Relaxed structures: amorphous Si60N40 at 2.550 g/cm³

A learned potential made each cell by melting and quenching, and DFT then relaxed it at 0 K.

A cell of the glass, at a fixed density (40 N and 60 Si atoms), relaxed in r2SCAN+rVV10:
100
Lattice="11.3501 0 0 0 11.3501 0 0 0 11.3501" pbc="T T T"
Si 10.77 8.615 0.021
N 8.38 3.809 0.542
N 4.191 3.937 0.606
Si 9.11 5.399 0.586
N 10.798 5.1 0.654
N 6.854 8.011 0.737
Si 5.645 4.736 0.924
Si 5.447 8.951 0.869
Si 2.189 10.839 1.011
Si 10.123 1.086 1.148
Si 6.232 1.224 1.675
Si 1.73 8.552 1.847
Si 7.425 3.408 1.92
Si 3.087 3.81 1.937
N 1.859 5.07 1.971
N 8.481 6.198 1.982
Si 0.218 4.65 2.149
Si 2.349 1.596 2.228
Si 7.607 7.651 2.289
Si 8.289 0.141 2.353
N 3.212 7.56 2.733
Si 0.126 2.306 2.788
Si 2.701 5.947 3.197
Si 4.738 8.249 3.223
N 3.918 4.686 3.268
Si 8.891 9.388 3.296
Si 4.379 1.137 3.359
N 8.392 3.86 3.355
Si 9.101 5.468 3.404
N 10.801 5.564 3.433
N 6.209 7.271 3.383
Si 0.115 9.17 3.631
Si 8.53 0.739 4.632
N 4.758 2.303 4.63
Si 4.641 4.021 4.672
N 1.841 5.905 4.698
N 6.218 4.702 4.765
N 8.483 6.248 4.817
Si 0.171 6.294 4.848
Si 6.726 6.37 4.815
N 4.683 9.123 4.751
Si 7.625 3.662 4.911
Si 10.683 1.493 4.964
N 11.234 7.99 4.956
Si 4.381 10.827 5.042
N 7.418 1.989 5.14
Si 0.592 10.933 5.309
Si 8.41 9.942 5.71
Si 5.896 1.713 5.816
N 5.652 0.069 6.082
N 3.745 4.384 6.134
Si 2.756 5.772 6.142
Si 10.654 9.144 6.208
N 10.839 5.524 6.263
N 6.317 7.206 6.276
Si 4.881 8.206 6.267
Si 9.145 5.66 6.361
Si 2.67 0.204 6.54
N 8.27 4.177 6.455
N 3.473 7.297 6.507
N 5.727 2.778 7.144
Si 10.462 2.025 7.348
Si 6.467 10.476 7.301
N 2.934 1.863 7.427
Si 4.084 3.255 7.449
N 1.825 5.805 7.617
N 0.388 3.215 7.665
Si 7.108 3.709 7.739
Si 0.329 4.955 7.689
N 8.785 6.646 7.737
N 5.149 9.247 7.657
Si 7.067 6.76 7.82
Si 2.713 7.235 8.089
N 6.403 5.224 8.264
Si 1.523 2.146 8.447
Si 0.097 9.006 8.391
N 1.854 8.682 8.486
Si 2.422 10.381 8.573
Si 8.434 2.057 8.841
Si 0.239 0.031 8.901
N 4.114 4.005 9.064
N 4.114 6.956 9.1
N 10.842 5.302 9.155
Si 9.744 6.64 9.239
N 6.72 7.738 9.228
Si 5.138 8.391 9.187
Si 5.028 5.452 9.317
Si 7.29 0.047 9.377
N 10.596 8.112 9.612
Si 3.844 2.999 10.495
Si 11.199 4.19 10.522
Si 5.433 1.113 10.633
N 8.67 6.326 10.569
Si 3.769 10.754 10.567
Si 1.559 2.531 10.737
Si 7.097 6.957 10.705
N 4.76 9.232 10.686
Si 9.384 2.692 10.913
N 5.874 5.7 10.89
Si 0.098 10.949 11.231

A cell of the glass, at a fixed density (40 N and 60 Si atoms), relaxed in r2SCAN+rVV10:
100
Lattice="11.3501 0 0 0 11.3501 0 0 0 11.3501" pbc="T T T"
Si 0.442 4.668 0.035
Si 6.423 7.342 0.081
Si 1.017 1.884 0.591
N 0.252 6.285 0.624
Si 6.922 9.54 0.72
Si 1.763 7.254 0.771
N 3.897 4.263 1.014
Si 9.989 6.956 0.987
Si 6.718 1.781 1.187
Si 10.39 9.304 1.199
N 0.603 3.432 1.271
N 3.76 11.28 1.439
Si 3.445 5.846 1.757
Si 5.52 11.173 1.796
Si 4.985 3.266 2
N 1.299 1.166 2.123
Si 8.839 2.46 2.141
Si 5.526 6.96 2.204
Si 1.13 8.952 2.361
Si 8.384 9.786 2.578
Si 2.452 11.296 2.603
Si 1.004 2.748 2.876
Si 9.343 6.354 3.092
Si 5.785 4.976 3.313
N 2.339 3.517 3.63
Si 2.284 5.298 3.741
Si 0.288 6.729 3.661
Si 9.961 1.324 3.926
Si 3.734 2.402 3.856
Si 6.77 11.144 3.94
Si 8.618 4.33 4.04
N 3.094 0.675 4.067
N 11.272 2.512 4.187
Si 8.225 8.074 4.295
N 6.936 4.363 4.499
Si 5.838 7.911 4.48
Si 11.252 10.816 4.903
Si 4.628 6.017 5.144
N 4.529 2.836 5.343
N 2.885 5.912 5.288
N 11.146 6.956 5.345
Si 2.022 0.318 5.415
Si 8.148 1.043 5.466
N 9.479 4.447 5.585
Si 5.696 4.117 5.737
Si 0.514 2.816 5.82
N 8.97 8.617 5.848
Si 10.73 8.612 5.768
Si 5.935 9.907 5.794
N 1.937 1.916 6.15
N 0.726 4.486 6.183
Si 10.683 5.519 6.198
N 7.734 2.428 6.424
Si 3.44 2.544 6.69
N 2.562 10.579 6.695
N 8.814 11.332 6.744
N 10.59 2.156 6.835
Si 9.236 3.212 6.759
Si 2.127 5.294 6.763
Si 10.516 0.402 7.032
Si 8.136 9.739 6.953
N 0.278 8.684 7.22
Si 4.22 10.935 7.227
N 3.179 4.1 7.443
N 5.896 4.103 7.499
N 4.232 1.329 7.646
Si 1.328 9.941 7.8
Si 7.162 3.058 7.943
N 10.334 5.97 7.863
N 1.67 6.417 8.065
N 8.669 3.831 8.281
Si 0.09 7.287 8.272
N 0.121 11.143 8.416
Si 4.511 4.481 8.475
N 8.432 9.454 8.7
N 6.639 1.967 9.099
Si 4.924 1.731 9.192
Si 9.532 5.024 9.168
N 4.21 6.046 9.173
Si 5.278 7.463 9.341
Si 4.899 10.111 9.335
Si 2.497 6.209 9.553
N 4.39 3.296 9.723
Si 9.717 8.604 9.65
Si 2.496 9.31 9.799
Si 7.368 10.331 9.864
N 4.573 0.369 10.186
Si 0.144 11.115 10.184
Si 7.655 1.351 10.369
N 10.429 4.065 10.423
N 1.979 4.789 10.484
Si 8.571 6.758 10.537
N 2.223 7.694 10.46
N 1.857 10.724 10.681
N 10.47 9.792 10.79
Si 3.198 3.593 10.932
N 11.099 1.28 10.956
Si 9.765 2.475 11.049
Si 3.207 0.419 11.191
N 2.525 2.008 11.151

A cell of the glass, at a fixed density (40 N and 60 Si atoms), relaxed in r2SCAN+rVV10:
100
Lattice="11.3501 0 0 0 11.3501 0 0 0 11.3501" pbc="T T T"
Si 9.262 2.072 0.016
N 8.643 6.453 0.114
Si 10.265 9.683 0.153
N 6.257 4.979 0.33
Si 7.783 7.933 0.327
N 10.906 8.029 0.348
Si 2.942 5.433 0.533
N 4.193 6.585 0.527
Si 3.887 8.227 0.457
Si 3.082 0.399 0.746
Si 7.903 4.976 0.666
Si 10.255 6.447 0.702
N 5.863 2.357 0.885
N 2.253 8.473 0.887
Si 5.125 3.894 1.085
N 6.382 10.864 1.105
Si 5.246 0.84 1.475
Si 1.061 3.647 1.674
N 4.457 9.089 1.837
N 7.147 8.129 1.903
Si 2.804 9.735 1.908
Si 1.38 1.274 1.99
Si 10.77 11.143 2.049
N 2.421 4.72 2.076
Si 6.081 9.495 2.152
Si 9.669 1.855 2.377
N 8.061 5.085 2.399
N 5.035 4.44 2.748
Si 9.689 5.656 2.922
Si 10.944 3.703 3.44
Si 6.675 4.847 3.433
Si 3.458 4.853 3.462
Si 7.329 7.888 3.632
Si 4.556 0.792 3.824
N 6.572 9.494 3.844
Si 1.764 9.606 3.943
Si 10.793 9.658 3.915
N 3.557 6.457 4.029
Si 2.255 0.55 4.077
Si 8.248 2.081 4.208
N 6.43 6.438 4.225
N 7.049 3.387 4.272
Si 9.536 7.579 4.377
N 7.117 0.943 4.879
Si 2.754 7.739 4.93
Si 6.204 10.804 4.897
Si 5.905 2.261 4.955
N 3.021 3.952 4.997
Si 4.946 6.659 5.074
Si 1.249 3.65 5.248
N 4.351 8.219 5.515
Si 10.715 11.207 5.7
Si 9.917 2.033 5.846
Si 1.184 1.436 5.939
Si 9.488 6.366 6.446
N 5.382 2.909 6.469
Si 4.06 4.039 6.504
N 4.697 5.66 6.506
N 6.061 10.231 6.545
Si 0.178 5.121 6.812
Si 4.784 9.121 6.859
Si 1.585 7.026 6.954
Si 10.803 8.114 7.15
N 2.169 1.324 7.342
N 3.38 9.847 7.673
N 7.292 1.157 7.849
Si 9.014 1.091 7.856
Si 10.316 10.36 7.86
Si 5.837 2.141 7.959
Si 4.524 6.573 7.969
N 5.488 8.02 7.994
Si 6.292 11.126 8.022
Si 3.266 0.169 8.125
N 4.86 0.744 8.127
N 2.891 7.182 8.114
N 3.469 3.68 8.184
Si 2.102 2.602 8.588
Si 0.166 3.857 8.866
Si 2.863 8.714 8.938
N 5.001 5.668 9.324
Si 10.531 1.813 9.437
N 5.87 2.985 9.469
Si 5.707 8.732 9.546
N 6.553 10.231 9.487
Si 4.483 4.053 9.57
N 1.31 8.816 9.669
Si 0.404 10.382 9.725
Si 2.122 0.636 10.055
N 4.09 8.811 10.18
N 6.435 7.683 10.66
N 7.877 1.064 10.807
Si 6.883 2.516 10.82
Si 5.516 6.246 10.849
Si 0.336 4.89 11.003
N 1.605 6.133 11.048
Si 7.366 10.785 10.992
Si 1.173 7.846 11.126
N 8.289 3.51 11.213
N 3.804 4.04 11.216
N 8.542 9.481 11.256

A cell of the glass, at a fixed density (40 N and 60 Si atoms), relaxed in r2SCAN+rVV10:
100
Lattice="11.3501 0 0 0 11.3501 0 0 0 11.3501" pbc="T T T"
Si 4.89 0.936 0.107
Si 7.14 4.143 0.089
N 5.502 8.413 0.098
Si 7.218 8.946 0.114
Si 3.199 10.626 0.201
N 2.304 4.708 0.38
Si 1.4 0.896 0.456
N 4.24 2.534 0.633
Si 10.641 10.818 0.624
Si 8.777 5.703 0.771
Si 8.158 11.138 0.921
N 3.049 7.273 1.219
Si 10.254 3.91 1.396
N 0.03 7.464 1.489
Si 5.642 3.127 1.565
Si 4.731 7.955 1.638
Si 1.313 4.34 1.849
Si 6.418 0.934 1.949
Si 7.822 7.509 1.862
Si 1.624 7.268 2.303
N 6.14 7.199 2.55
Si 3.826 9.905 2.503
Si 10.195 8.23 2.594
Si 1.462 2.087 2.68
Si 10.259 1.969 2.85
Si 11.182 10.41 2.821
N 1.593 5.67 3.063
Si 1.807 9.286 3.447
Si 5.091 0.159 3.704
Si 5.301 3.718 3.804
Si 3.639 2.017 4.23
N 9.162 1.985 4.232
Si 6.181 6.704 4.256
Si 7.374 2.531 4.51
N 5.076 5.336 4.55
Si 1.668 5.87 4.795
Si 10.307 7.573 4.808
Si 8.382 6.334 5.015
Si 11.283 10.282 5.125
N 1.448 9.406 5.176
N 0.116 6.362 5.433
Si 6.686 0.44 5.501
N 2.886 7.025 5.482
Si 6.475 8.709 5.582
N 10.136 9.081 5.623
N 2.492 4.573 5.672
Si 9.425 1.181 5.775
Si 3.952 5.64 5.867
N 8.296 11.205 5.924
N 9.007 5.096 6.016
N 10.965 0.345 6.112
Si 7.97 3.699 6.417
Si 2.267 8.404 6.351
Si 3.598 1.741 6.58
Si 10.611 5.46 6.63
Si 8.951 9.753 6.677
N 9.068 2.423 6.985
N 0.017 3.957 7.002
N 7.721 8.606 6.996
Si 1.722 4.043 7.139
N 3.369 9.414 7.197
Si 5.052 9.407 7.288
Si 5.362 0.436 7.447
N 4.797 5.51 7.409
N 2.367 2.458 7.599
Si 11.14 0.054 7.842
Si 6.518 4.981 7.916
N 1.406 8.217 7.907
Si 10.305 3.003 8.021
N 10.608 6.335 8.145
N 9.896 10.208 8.113
N 2.031 5.367 8.273
Si 7.235 7.962 8.541
N 1.404 11.115 8.508
N 11.177 1.644 8.579
N 7.647 6.24 8.615
N 5.545 8.389 8.641
Si 2.31 9.618 8.586
Si 0.923 6.736 8.659
Si 3.7 5.424 8.793
Si 1.539 1.523 8.878
N 9.537 4.007 9.249
Si 9.326 5.784 9.208
Si 6.186 1.291 9.476
Si 5.783 3.607 9.615
N 4.053 3.965 9.657
Si 9.309 9.967 9.723
N 7.946 8.878 9.844
N 3.761 6.683 9.97
Si 4.517 8.257 10.017
N 3.25 9.518 10.078
Si 8.407 0.824 10.252
N 1.037 6.987 10.379
N 1.976 2.031 10.466
Si 9.132 3.055 10.735
N 9.641 6.5 10.766
N 10.515 9.351 10.884
Si 3.092 3.337 10.959
Si 2.524 6.384 11.162
Si 10.974 7.61 11.172

A cell of the glass, at a fixed density (40 N and 60 Si atoms), relaxed in r2SCAN+rVV10:
100
Lattice="11.3501 0 0 0 11.3501 0 0 0 11.3501" pbc="T T T"
N 3.164 7.806 0.092
Si 1.795 6.751 0.197
Si 7.521 4.822 0.355
Si 5.268 5.295 0.441
N 7.358 9.935 0.545
N 10.239 10.038 0.598
N 8.913 7.597 0.686
N 1.704 10.117 0.687
N 4.579 10.174 0.71
Si 8.775 3.042 1.003
Si 10.613 4.47 1.188
Si 1.33 3.44 2.045
Si 7.342 10.203 2.242
Si 10.2 10.184 2.315
Si 1.695 5.757 2.372
Si 1.686 10.243 2.409
Si 4.542 10.325 2.437
Si 8.771 7.647 2.459
N 8.767 11.023 2.648
Si 4.701 5.488 2.672
N 7.385 8.592 2.871
N 10.164 8.555 2.915
N 6.011 11.065 2.907
N 1.751 8.612 2.993
N 3.079 11.07 2.95
N 3.217 6.285 3.057
N 0.215 10.877 3.064
N 4.615 8.762 3.218
Si 10.322 5.303 3.346
N 8.756 6.143 3.305
Si 8.289 2.742 3.364
N 0.395 6.344 3.502
N 5.95 6.332 3.549
Si 3.18 7.918 3.647
Si 0.25 8.069 3.71
Si 5.149 3.49 3.772
N 6.936 3.789 3.794
Si 6.068 8.023 3.803
Si 8.546 0.567 4.11
Si 7.33 5.462 4.089
Si 1.834 2.571 4.306
Si 6.315 0.155 4.617
Si 2.788 0.279 4.634
Si 9.874 3.599 4.855
Si 0.121 10.778 4.892
Si 4.66 1.635 5.17
Si 3.372 4.366 5.195
N 0.202 8.97 5.203
N 9.728 11.304 5.225
N 3.136 7.975 5.375
N 6.403 8.252 5.491
N 7.463 5.691 5.792
Si 0.153 2.523 6.111
Si 3.169 9.598 6.132
Si 6.172 9.829 6.168
Si 2.937 6.481 6.271
Si 8.648 4.661 6.51
Si 6.713 6.981 6.645
Si 8.851 11.345 6.736
N 1.239 6.759 6.83
Si 0.614 8.426 6.767
Si 4.01 3.031 6.954
Si 0.18 5.478 6.97
N 9.898 5.825 7.044
N 0.764 3.942 7.076
N 4.655 9.721 7.095
N 7.568 10.244 7.184
N 1.849 9.551 7.318
Si 4.764 6.305 7.817
N 10.562 8.403 7.779
N 7.783 7.613 7.911
N 10.078 11.227 7.934
Si 9.458 7.124 8.137
Si 10.662 1.507 8.242
Si 2.053 3.422 8.176
Si 7.576 3.507 8.269
Si 5.32 4.078 8.514
Si 7.545 9.232 8.609
Si 4.603 9.217 8.737
Si 10.356 9.784 8.775
Si 1.869 10.447 8.821
N 4.573 7.494 9.07
Si 1.434 1.441 9.244
N 6.117 9.68 9.471
N 3.295 9.932 9.637
N 9.716 6.318 9.661
N 8.919 9.363 9.651
N 0.437 9.946 9.667
Si 9.197 2.611 9.809
Si 8.72 4.88 9.777
Si 2.128 4.782 10.115
Si 4.206 3.655 10.565
Si 4.745 7.313 10.811
Si 2.118 2.705 11.235
Si 5.899 9.391 11.187
Si 10.22 6.655 11.304
N 0.314 7.656 11.311
Si 8.827 9.231 11.349
Si 0.336 9.41 11.272
Si 3.155 9.542 11.317

A cell of the glass, at a fixed density (40 N and 60 Si atoms), relaxed in r2SCAN+rVV10:
100
Lattice="11.3501 0 0 0 11.3501 0 0 0 11.3501" pbc="T T T"
N 6.923 5.146 0.293
N 9.194 0.586 0.384
N 1.308 5.827 0.445
Si 10.131 8.841 0.352
N 9.354 3.421 0.469
N 6.959 1.966 0.584
N 11.323 10.093 0.792
Si 10.833 0.382 0.938
N 4.307 0.592 0.991
Si 1.704 9.638 1.032
N 4.62 3.798 1.082
N 6.723 10.684 1.059
Si 8.584 2.02 1.179
Si 8.387 4.734 1.178
N 4.713 8.458 1.252
Si 5.933 0.869 1.43
Si 5.968 4.66 1.675
N 9.528 8.288 1.908
Si 5.929 9.467 1.907
Si 2.998 1.287 2.012
Si 2.004 5.568 2.066
Si 3.343 3.641 2.29
N 7.378 3.941 2.439
Si 3.742 7.394 2.446
Si 8.765 6.803 2.525
N 8.735 1.764 2.904
N 7.128 7.33 3.048
N 5.94 1.448 3.063
Si 10.081 0.633 3.215
Si 9.322 9.553 3.244
Si 5.673 6.343 3.286
Si 2.688 9.258 3.314
Si 7.287 2.563 3.532
Si 7.007 8.973 3.836
Si 4.435 1.307 3.991
Si 0.673 5.303 4.324
Si 4.112 3.472 4.603
Si 9.876 6.295 4.627
Si 4.804 9.67 4.738
N 4.54 0.029 5.105
Si 1.198 8.913 5.069
Si 10.197 8.696 5.203
Si 11.02 0.956 5.412
Si 6.306 3.616 5.546
Si 5.866 5.934 5.591
Si 1.77 6.794 5.806
Si 0.594 3.317 5.918
Si 9.193 10.765 6.419
Si 8.99 4.902 6.532
N 4.602 9.345 6.458
Si 2.848 3.66 6.576
Si 3.768 5.946 6.608
N 6.644 7.201 6.617
Si 1.045 10.68 6.579
Si 4.131 11.006 6.762
N 6.165 3.032 7.226
N 2.514 11.305 7.288
Si 5.475 8.226 7.437
Si 7.896 6.506 7.686
N 3.299 2.518 7.826
Si 10.936 4.521 7.766
Si 0.718 6.483 7.885
N 5.096 0.431 7.965
N 4.216 7.047 7.961
Si 7.456 3.864 8.099
Si 4.956 2.171 8.155
Si 10.729 10.367 8.228
Si 2.237 1.212 8.48
N 6.499 9.267 8.47
N 7.061 5.409 8.785
N 8.759 7.581 8.769
Si 10.517 8.046 8.935
N 1.857 5.797 9.115
Si 5.825 10.719 9.102
Si 11.162 1.19 9.378
N 8.116 2.927 9.409
Si 3.455 6.424 9.359
N 11.009 4.232 9.591
Si 7.561 8.463 9.649
N 5.283 2.605 9.817
N 7.054 0.287 9.868
N 2.785 0.812 10.092
Si 9.773 3.057 10.089
N 4.54 5.283 10.098
Si 6.862 1.995 10.229
Si 6.213 5.825 10.225
N 4.653 10.026 10.242
Si 1.219 4.753 10.363
N 6.164 7.56 10.365
N 3.124 7.657 10.504
N 11.103 7.855 10.616
N 2.404 3.448 10.722
Si 4.201 3.724 10.727
N 8.614 9.364 10.772
Si 4.661 8.408 10.867
N 0.324 1.373 11.137
Si 3.495 10.975 11.107
Si 1.949 1.831 11.249
Si 7.942 10.899 11.181
Si 1.474 7.535 11.252
